Relaxed point defects in V2O5 (Pnma)

Each is one defect in a periodic cell, named by the atoms that it adds and removes. Nearby atoms may have rearranged, and its site needn't be the most stable one. Unless it was free, the lattice is the bulk crystal's, which may come from another functional.

Re in place of one V atom (O60ReV23, charge +2), loosely relaxed in r2SCAN+rVV10:
84
Lattice="0 0 9.849 9.8973 0 0 0 10.6659 0" pbc="T T T"
V 3.697 4.49 0.252
V 3.697 7.951 0.252
Re 3.746 0.888 0.399
O 4.282 2.652 0.45
O 4.235 6.22 0.411
O 4.278 9.79 0.45
O 0.646 2.632 0.456
O 0.656 6.221 0.458
O 0.648 9.811 0.456
O 7.169 2.705 1.01
O 7.165 9.736 1.01
V 0.526 0.888 1.063
V 0.686 4.446 1.069
O 7.085 6.222 1.078
V 0.687 7.996 1.07
O 2.364 0.89 1.539
O 2.411 4.387 1.483
O 2.412 8.052 1.486
O 4.834 0.888 2.361
O 4.899 4.445 2.415
O 4.899 7.996 2.415
O 9.675 0.888 2.46
O 9.814 4.439 2.461
O 9.814 8.004 2.461
O 7.295 0.888 3.507
O 7.351 4.427 3.492
O 7.351 8.014 3.491
O 2.102 2.651 3.749
O 2.107 6.22 3.746
O 2.1 9.793 3.748
V 5.589 0.888 3.821
V 5.631 4.445 3.844
V 5.631 7.997 3.844
O 5.531 2.651 4.445
O 5.531 9.79 4.446
O 5.554 6.221 4.461
O 9.182 2.661 4.563
O 9.193 6.221 4.553
O 9.182 9.78 4.562
V 8.634 0.887 4.766
V 8.641 4.446 4.757
V 8.641 7.994 4.757
V 1.244 2.665 5.091
V 1.252 6.221 5.09
V 1.243 9.777 5.091
O 0.679 0.888 5.292
O 0.701 4.439 5.291
O 0.7 8.002 5.29
O 4.336 0.888 5.353
O 4.354 4.437 5.386
O 4.354 8.005 5.385
V 4.264 2.665 5.996
V 4.274 6.221 5.997
V 4.265 9.776 5.996
O 7.77 0.887 6.101
O 7.769 4.454 6.09
O 7.768 7.988 6.089
O 2.545 2.648 6.348
O 2.55 6.221 6.344
O 2.545 9.794 6.347
O 0.125 2.641 7.402
O 4.992 2.632 7.431
O 0.103 6.221 7.39
O 5.007 6.221 7.424
O 0.126 9.799 7.402
O 4.992 9.811 7.431
O 7.514 2.674 8.291
O 7.515 9.765 8.292
O 7.515 6.223 8.367
O 2.852 0.89 8.814
V 9.227 2.675 8.778
O 2.835 4.434 8.764
V 9.238 6.221 8.786
O 2.831 8.006 8.766
V 9.228 9.766 8.778
O 9.187 0.887 9.429
O 9.29 4.435 9.403
O 9.291 8.007 9.403
O 5.648 0.888 9.511
V 6.268 2.711 9.543
O 5.633 4.438 9.453
O 5.629 8.004 9.452
V 6.267 9.731 9.542
V 6.22 6.221 9.591

Re in place of one V atom (O60ReV23), loosely relaxed in r2SCAN+rVV10:
84
Lattice="0 0 9.849 9.8973 0 0 0 10.6659 0" pbc="T T T"
Re 3.74 0.893 0.242
V 3.698 4.477 0.179
V 3.701 7.971 0.18
O 0.64 6.228 0.409
O 4.267 6.225 0.37
O 0.639 2.672 0.461
O 4.253 2.703 0.482
O 4.267 9.748 0.467
O 0.64 9.779 0.453
V 0.579 0.891 1.117
O 7.143 2.738 1.106
V 0.681 4.449 1.061
O 7.09 6.219 1.114
V 0.68 8.002 1.055
O 7.148 9.719 1.106
O 2.411 4.466 1.425
O 2.413 7.993 1.421
O 2.339 0.889 1.451
O 4.825 0.887 2.37
O 4.9 4.496 2.446
O 4.898 7.961 2.448
O 9.745 0.892 2.544
O 9.845 4.469 2.485
O 9.847 7.984 2.481
O 7.3 0.893 3.453
O 7.365 4.445 3.47
O 7.365 8.009 3.47
V 5.592 0.892 3.805
O 2.13 2.669 3.765
O 2.138 6.228 3.785
O 2.129 9.783 3.765
V 5.646 4.458 3.859
V 5.646 7.996 3.859
O 5.546 2.663 4.437
O 5.55 9.789 4.442
O 9.201 2.674 4.536
O 5.596 6.227 4.504
O 9.2 9.78 4.537
O 9.206 6.228 4.551
V 8.649 0.894 4.688
V 8.657 4.451 4.725
V 8.656 8.003 4.726
V 1.249 2.671 5.094
V 1.256 6.228 5.111
V 1.248 9.785 5.094
O 0.693 0.895 5.284
O 4.315 0.893 5.326
O 0.711 4.445 5.3
O 0.709 8.01 5.3
O 4.339 4.446 5.378
O 4.339 8.008 5.379
O 7.778 0.895 6.023
V 4.262 2.667 5.972
V 4.27 6.227 5.996
V 4.262 9.786 5.974
O 7.773 4.443 6.053
O 7.772 8.008 6.054
O 2.546 2.652 6.352
O 2.549 6.227 6.369
O 2.545 9.8 6.352
O 0.109 2.645 7.401
O 5.007 2.626 7.392
O 0.085 6.227 7.365
O 5.017 6.225 7.41
O 0.106 9.809 7.397
O 5.006 9.825 7.395
O 7.507 2.642 8.373
O 7.5 6.221 8.381
O 7.505 9.811 8.372
O 2.836 0.89 8.675
O 2.82 4.425 8.696
O 2.827 8.017 8.694
V 9.243 2.676 8.804
V 9.231 6.233 8.776
V 9.24 9.789 8.801
O 9.227 0.898 9.445
O 5.658 4.444 9.433
O 9.26 4.45 9.394
O 5.665 8.001 9.439
O 9.253 8.009 9.392
O 5.656 0.895 9.543
V 6.263 2.727 9.625
V 6.22 6.222 9.628
V 6.263 9.722 9.628

Re in place of one V atom (O60ReV23, charge +1, atomic moments summing to 1 μB), loosely relaxed in r2SCAN+rVV10:
84
Lattice="0 0 9.849 9.8973 0 0 0 10.6659 0" pbc="T T T"
V 3.692 4.484 0.221
V 3.691 7.958 0.222
Re 3.74 0.888 0.303
O 0.642 6.221 0.421
O 4.256 6.221 0.388
O 0.637 9.775 0.449
O 0.635 2.667 0.451
O 4.271 2.688 0.466
O 4.272 9.754 0.465
V 0.553 0.887 1.112
O 7.159 2.718 1.06
V 0.677 4.44 1.055
O 7.092 6.221 1.095
V 0.677 8.001 1.055
O 7.158 9.724 1.061
O 2.345 0.888 1.474
O 2.411 4.437 1.456
O 2.411 8.004 1.457
O 4.826 0.887 2.374
O 4.896 4.474 2.444
O 4.896 7.969 2.444
O 9.716 0.888 2.53
O 9.826 4.452 2.465
O 9.826 7.99 2.464
O 7.294 0.888 3.481
O 7.358 4.431 3.483
O 7.358 8.01 3.482
V 5.587 0.888 3.817
O 2.115 2.658 3.762
O 2.122 6.22 3.769
O 2.115 9.784 3.761
V 5.639 4.449 3.86
V 5.64 7.993 3.86
O 5.536 2.654 4.447
O 5.537 9.787 4.448
O 5.579 6.221 4.494
O 9.198 6.22 4.55
O 9.191 2.665 4.556
O 9.191 9.776 4.555
V 8.641 0.887 4.724
V 8.648 4.446 4.744
V 8.647 7.995 4.744
V 1.245 2.664 5.096
V 1.252 6.221 5.103
V 1.245 9.778 5.096
O 0.687 0.887 5.293
O 4.325 0.888 5.349
O 0.703 4.439 5.297
O 0.703 8.002 5.296
O 4.349 4.439 5.391
O 4.349 8.003 5.391
V 4.261 2.663 5.992
V 4.271 6.221 6.003
V 4.261 9.778 5.992
O 7.776 0.887 6.061
O 7.77 4.45 6.074
O 7.77 7.992 6.074
O 2.543 2.651 6.355
O 2.547 6.221 6.359
O 2.543 9.791 6.355
O 0.112 2.637 7.41
O 4.995 2.628 7.42
O 0.09 6.221 7.371
O 5.007 6.221 7.425
O 0.111 9.804 7.409
O 4.995 9.814 7.421
O 7.499 2.652 8.335
O 7.5 9.788 8.335
O 7.501 6.221 8.367
O 2.865 0.888 8.715
O 2.829 4.436 8.73
O 2.828 8.006 8.732
V 9.226 2.667 8.798
V 9.228 6.221 8.774
V 9.227 9.775 8.798
O 9.204 0.888 9.446
O 5.649 4.443 9.45
O 9.258 4.442 9.394
O 5.648 7.999 9.45
O 9.259 7.999 9.394
O 5.651 0.888 9.531
V 6.26 2.719 9.592
V 6.222 6.221 9.609
V 6.26 9.723 9.592
